Relaxed structures from a DFT study of these cases, among others:
- the reaction YCl3* → Y vacancy + YCl3(g) at a top Y atom (originally bonded to 8 F) on YF3(010)
- the reaction Y* + 3 F* → Y vacancy + YF3(g) at a top Y atom (originally bonded to 8 F) on YF3(010)
- the reaction YCl2* + F* + HCl(g) → YCl3* + HF(g) at a top Y atom (originally bonded to 8 F) on YF3(010)
- the reaction YCl2* + F* + SiCl4(g) → YCl3* + SiFCl3(g) at a top Y atom (originally bonded to 8 F) on YF3(010)
- a top Y atom (originally bonded to 8 F) carrying 2 Cl (the surface has 2 F fewer) on YF3(010)
- the reaction Y* + 3 F* + 3 SiCl4(g) → Y vacancy + YCl3(g) + 3 SiFCl3(g) at a top Y atom (originally bonded to 8 F) on YF3(010)
- a top Y atom (originally bonded to 8 F) carrying 3 Cl (the surface has 3 F fewer) on YF3(010)
- the etch reaction YF3(s) + 3 HCl(g) → YCl3(g) + 3 HF(g) of bulk YF3 (Pnma)

They can include metastable forms and reference structures, such as a clean host or a free molecule. Learned potentials proposed many of the starting structures, and made any amorphous part.

A slab (Cl3F105Y36), relaxed in r2SCAN+rVV10 with the first 36 atoms held:
144
Lattice="13.0249 0 0 4.3416 12.7437 0 0 0 30" pbc="T T F"
F 1.567 1.014 6
F 5.909 1.014 6
F 10.25 1.014 6
F 4.946 4.2 6
F 9.287 4.2 6
F 13.629 4.2 6
F 5.909 7.386 6
F 10.25 7.386 6
F 14.592 7.386 6
F 4.946 10.572 6
F 9.287 10.572 6
F 13.629 10.572 6
F 3.89 0.137 7.216
F 8.231 0.137 7.216
F 12.573 0.137 7.216
F 2.623 3.323 7.216
F 6.965 3.323 7.216
F 11.306 3.323 7.216
F 3.889 6.509 7.216
F 8.231 6.509 7.216
F 12.573 6.509 7.216
F 6.965 9.695 7.216
F 11.306 9.695 7.216
F 15.648 9.695 7.216
Y 4.694 2.387 7.258
Y 9.035 2.386 7.258
Y 13.377 2.387 7.258
Y 6.161 5.572 7.258
Y 10.502 5.572 7.258
Y 14.844 5.572 7.258
Y 4.694 8.758 7.258
Y 9.035 8.758 7.258
Y 13.377 8.758 7.258
Y 6.161 11.944 7.258
Y 10.502 11.944 7.258
Y 14.844 11.944 7.258
F 1.623 1.065 8.572
F 5.96 1.062 8.567
F 10.299 1.056 8.571
F 4.899 4.247 8.574
F 9.241 4.244 8.581
F 13.581 4.24 8.575
F 5.961 7.423 8.574
F 10.301 7.423 8.577
F 14.638 7.426 8.575
F 4.9 10.611 8.571
F 9.231 10.615 8.567
F 13.571 10.614 8.57
F 12.495 2.141 9.39
F 3.825 2.155 9.403
F 8.157 2.154 9.39
F 2.696 5.334 9.395
F 7.043 5.324 9.406
F 11.388 5.323 9.391
F 3.824 8.511 9.384
F 8.16 8.507 9.383
F 12.498 8.506 9.389
F 7.029 11.706 9.382
F 11.364 11.697 9.384
F 15.723 11.693 9.378
Y 2.462 0.842 10.686
Y 6.797 0.838 10.672
Y 11.138 0.811 10.68
F 1.784 3.049 10.689
F 10.471 3.032 10.705
F 6.141 3.061 10.706
Y 4.063 4.037 10.694
Y 8.412 4.021 10.709
Y 12.742 4.001 10.691
F 4.721 6.237 10.694
F 9.074 6.229 10.7
F 13.394 6.219 10.72
Y 6.807 7.199 10.691
Y 11.148 7.193 10.695
Y 15.482 7.219 10.687
F 6.156 9.415 10.689
F 10.472 9.41 10.693
F 14.824 9.419 10.667
Y 4.062 10.386 10.683
Y 8.382 10.393 10.666
Y 12.727 10.386 10.684
F 4.718 12.605 10.678
F 9.043 12.621 10.675
F 13.397 12.593 10.663
F 8.181 2.124 11.96
F 12.495 2.109 11.972
F 3.793 2.189 12.002
F 2.658 5.328 11.972
F 7.068 5.334 12.001
F 11.337 5.262 11.954
F 3.856 8.508 11.962
F 8.206 8.497 11.961
F 12.503 8.502 11.959
F 7.014 11.704 11.958
F 11.363 11.719 11.957
F 15.719 11.668 11.961
F 10.285 0.986 12.786
F 1.621 1.055 12.803
F 5.936 1.085 12.771
F 4.881 4.308 12.821
F 5.995 7.407 12.817
F 14.694 7.499 12.8
F 4.899 10.605 12.799
F 13.578 10.58 12.789
F 9.181 10.658 12.766
F 9.193 4.246 12.913
F 13.55 4.181 12.875
F 10.364 7.388 12.873
F 12.668 6.466 13.896
F 11.258 9.801 14.008
F 8.199 0.111 14.139
F 12.573 0.093 14.127
F 3.881 0.171 14.135
Y 8.987 2.279 14.1
Y 13.317 2.294 14.114
Y 4.68 2.435 14.118
F 11.194 3.214 14.081
F 6.925 3.272 14.063
Y 10.654 5.487 14.124
Y 14.866 5.619 14.086
Y 4.702 8.739 14.116
Y 13.281 8.731 14.132
Y 9.053 8.803 14.075
F 6.98 9.68 14.117
Y 6.183 11.918 14.107
Y 14.851 11.871 14.108
Y 10.457 11.986 14.084
Y 6.27 5.564 14.156
F 3.878 6.545 14.173
F 8.342 6.606 14.222
F 15.674 9.698 14.186
F 2.567 3.37 14.251
F 10.248 0.932 15.348
F 9.25 10.615 15.337
F 1.547 0.974 15.363
F 5.899 1.056 15.351
F 4.999 4.231 15.378
F 5.936 7.373 15.372
F 14.523 7.39 15.362
F 13.587 10.539 15.357
F 4.988 10.551 15.372
Cl 13.257 4.318 15.927
Cl 10.742 7.566 15.89
Cl 9.096 4.22 15.983

A slab (Cl3F105Y36), relaxed in r2SCAN+rVV10 with the first 36 atoms held:
144
Lattice="13.0249 0 0 4.3416 12.7437 0 0 0 30" pbc="T T F"
F 1.567 1.014 6
F 5.909 1.014 6
F 10.25 1.014 6
F 4.946 4.2 6
F 9.287 4.2 6
F 13.629 4.2 6
F 5.909 7.386 6
F 10.25 7.386 6
F 14.592 7.386 6
F 4.946 10.572 6
F 9.287 10.572 6
F 13.629 10.572 6
F 3.89 0.137 7.216
F 8.231 0.137 7.216
F 12.573 0.137 7.216
F 2.623 3.323 7.216
F 6.965 3.323 7.216
F 11.306 3.323 7.216
F 3.889 6.509 7.216
F 8.231 6.509 7.216
F 12.573 6.509 7.216
F 6.965 9.695 7.216
F 11.306 9.695 7.216
F 15.648 9.695 7.216
Y 4.694 2.387 7.258
Y 9.035 2.386 7.258
Y 13.377 2.387 7.258
Y 6.161 5.572 7.258
Y 10.502 5.572 7.258
Y 14.844 5.572 7.258
Y 4.694 8.758 7.258
Y 9.035 8.758 7.258
Y 13.377 8.758 7.258
Y 6.161 11.944 7.258
Y 10.502 11.944 7.258
Y 14.844 11.944 7.258
F 1.623 1.065 8.572
F 5.96 1.062 8.567
F 10.299 1.056 8.571
F 4.899 4.246 8.574
F 9.242 4.244 8.581
F 13.582 4.24 8.576
F 5.961 7.423 8.574
F 10.301 7.423 8.577
F 14.638 7.426 8.575
F 4.9 10.611 8.571
F 9.231 10.615 8.568
F 13.571 10.614 8.57
F 12.495 2.141 9.39
F 3.826 2.155 9.403
F 8.157 2.154 9.39
F 2.696 5.334 9.395
F 7.044 5.325 9.406
F 11.389 5.323 9.391
F 3.824 8.511 9.384
F 8.16 8.507 9.383
F 12.497 8.506 9.389
F 7.029 11.706 9.382
F 11.364 11.697 9.383
F 15.723 11.693 9.379
Y 2.461 0.842 10.686
Y 6.796 0.838 10.672
Y 11.137 0.812 10.68
F 1.785 3.05 10.69
F 10.471 3.032 10.705
F 6.141 3.062 10.706
Y 4.063 4.037 10.694
Y 8.411 4.021 10.709
Y 12.742 4.001 10.691
F 4.721 6.237 10.694
F 9.074 6.229 10.701
F 13.395 6.219 10.719
Y 6.807 7.2 10.691
Y 11.147 7.193 10.694
Y 15.481 7.22 10.687
F 6.156 9.416 10.689
F 10.471 9.409 10.693
F 14.823 9.419 10.667
Y 4.062 10.387 10.683
Y 8.382 10.393 10.666
Y 12.726 10.386 10.684
F 4.719 12.605 10.678
F 9.043 12.621 10.675
F 13.397 12.592 10.663
F 8.181 2.124 11.96
F 12.495 2.109 11.972
F 3.793 2.189 12.002
F 2.658 5.329 11.972
F 7.068 5.335 12.001
F 11.337 5.262 11.954
F 3.856 8.509 11.962
F 8.206 8.496 11.961
F 12.503 8.502 11.959
F 7.015 11.705 11.958
F 11.363 11.719 11.957
F 15.719 11.668 11.961
F 10.285 0.986 12.787
F 1.621 1.056 12.803
F 5.936 1.085 12.771
F 4.881 4.308 12.821
F 5.995 7.407 12.817
F 14.694 7.5 12.8
F 4.899 10.606 12.799
F 13.578 10.58 12.789
F 9.181 10.658 12.765
F 9.194 4.246 12.913
F 13.55 4.181 12.875
F 10.364 7.387 12.873
F 12.668 6.465 13.896
F 11.258 9.802 14.008
F 8.198 0.111 14.139
F 12.573 0.094 14.128
F 3.881 0.171 14.134
Y 8.986 2.278 14.1
Y 13.317 2.294 14.114
Y 4.68 2.435 14.118
F 11.195 3.214 14.081
F 6.926 3.272 14.064
Y 10.653 5.487 14.123
Y 14.866 5.619 14.086
Y 4.702 8.74 14.115
Y 13.279 8.731 14.132
Y 9.052 8.803 14.075
F 6.98 9.681 14.116
Y 6.183 11.918 14.107
Y 14.852 11.871 14.108
Y 10.457 11.986 14.084
F 2.568 3.369 14.25
Y 6.269 5.564 14.156
F 3.879 6.544 14.174
F 8.343 6.606 14.222
F 15.676 9.699 14.187
F 10.247 0.931 15.349
F 9.25 10.614 15.337
F 1.547 0.974 15.363
F 5.899 1.056 15.351
F 4.999 4.231 15.378
F 5.936 7.374 15.372
F 14.524 7.391 15.361
F 13.587 10.538 15.357
F 4.989 10.551 15.372
Cl 13.259 4.318 15.927
Cl 10.744 7.567 15.889
Cl 9.097 4.22 15.984

A slab (Cl3F105Y36), relaxed in r2SCAN+rVV10 with the first 36 atoms held:
144
Lattice="13.0249 0 0 4.3416 12.7437 0 0 0 30" pbc="T T F"
F 1.567 1.014 6
F 5.909 1.014 6
F 10.25 1.014 6
F 4.946 4.2 6
F 9.287 4.2 6
F 13.629 4.2 6
F 5.909 7.386 6
F 10.25 7.386 6
F 14.592 7.386 6
F 4.946 10.572 6
F 9.287 10.572 6
F 13.629 10.572 6
F 3.89 0.137 7.216
F 8.231 0.137 7.216
F 12.573 0.137 7.216
F 2.623 3.323 7.216
F 6.965 3.323 7.216
F 11.306 3.323 7.216
F 3.889 6.509 7.216
F 8.231 6.509 7.216
F 12.573 6.509 7.216
F 6.965 9.695 7.216
F 11.306 9.695 7.216
F 15.648 9.695 7.216
Y 4.694 2.387 7.258
Y 9.035 2.386 7.258
Y 13.377 2.387 7.258
Y 6.161 5.572 7.258
Y 10.502 5.572 7.258
Y 14.844 5.572 7.258
Y 4.694 8.758 7.258
Y 9.035 8.758 7.258
Y 13.377 8.758 7.258
Y 6.161 11.944 7.258
Y 10.502 11.944 7.258
Y 14.844 11.944 7.258
F 1.623 1.06 8.566
F 5.972 1.069 8.563
F 10.293 1.054 8.566
F 4.899 4.245 8.569
F 13.578 4.244 8.572
F 9.236 4.252 8.585
F 5.96 7.42 8.585
F 10.297 7.423 8.587
F 14.635 7.429 8.572
F 4.902 10.608 8.57
F 9.239 10.607 8.571
F 13.566 10.613 8.571
F 3.829 2.138 9.386
F 12.485 2.135 9.363
F 8.167 2.171 9.407
F 2.706 5.34 9.375
F 7.037 5.336 9.433
F 11.379 5.325 9.395
F 3.824 8.507 9.38
F 8.163 8.508 9.403
F 12.488 8.506 9.401
F 7.042 11.696 9.372
F 11.357 11.7 9.391
F 15.719 11.688 9.373
F 13.393 12.603 10.649
Y 2.457 0.822 10.672
Y 11.131 0.807 10.67
Y 6.803 0.863 10.669
F 1.79 3.037 10.653
F 10.477 3.031 10.711
F 6.127 3.072 10.693
Y 4.04 4.014 10.665
Y 8.413 4.049 10.733
Y 12.733 3.987 10.675
F 4.722 6.225 10.734
F 13.397 6.215 10.708
F 9.057 6.251 10.722
Y 6.805 7.213 10.722
Y 11.145 7.183 10.723
Y 15.479 7.22 10.677
F 6.161 9.414 10.693
F 10.476 9.415 10.732
F 14.821 9.421 10.662
Y 4.062 10.385 10.676
Y 8.394 10.397 10.672
Y 12.723 10.388 10.69
F 4.731 12.578 10.653
F 9.052 12.628 10.673
F 12.554 2.045 11.909
F 2.629 5.296 11.932
F 11.358 5.254 11.949
F 3.862 8.513 11.948
F 7.02 11.686 11.948
F 3.769 2.152 11.985
F 8.153 2.183 11.994
F 8.23 8.526 12.009
F 12.495 8.495 11.977
F 15.73 11.673 11.959
F 11.385 11.772 11.962
F 7.037 5.36 12.061
F 1.643 1.009 12.799
F 10.255 0.992 12.761
F 5.943 1.14 12.786
F 13.553 4.136 12.83
F 4.835 4.212 12.798
F 14.724 7.517 12.777
F 4.92 10.591 12.797
F 13.579 10.597 12.778
F 9.199 10.737 12.772
F 9.23 4.306 12.898
F 10.328 7.313 12.941
F 6.015 7.468 12.874
F 12.751 6.436 13.78
F 11.287 3.136 13.871
F 11.291 9.873 13.912
Y 14.833 5.591 14.026
F 3.848 6.471 14.001
F 12.575 0.07 14.114
F 3.893 0.162 14.145
Y 13.332 2.239 14.071
Y 4.606 2.384 14.126
Y 9.03 2.376 14.118
Y 5.995 5.561 14.149
Y 13.299 8.73 14.146
Y 4.63 8.762 14.115
Y 9.186 8.912 14.081
Y 6.206 11.881 14.111
Y 14.824 11.914 14.098
Y 10.516 12.046 14.085
F 8.223 0.171 14.175
F 2.487 3.317 14.241
F 6.948 3.4 14.235
Y 10.807 5.372 14.189
F 7.072 9.727 14.195
F 15.636 9.717 14.184
Cl 8.339 6.521 15.048
F 10.294 0.989 15.335
F 14.59 7.354 15.322
F 13.567 10.574 15.346
F 1.561 0.94 15.362
F 5.884 1.092 15.369
F 4.785 4.195 15.374
F 5.605 7.358 15.447
F 4.973 10.545 15.366
F 9.384 10.67 15.379
F 9.616 3.979 15.468
Cl 11.194 7.713 15.829
Cl 13.112 4.334 15.855
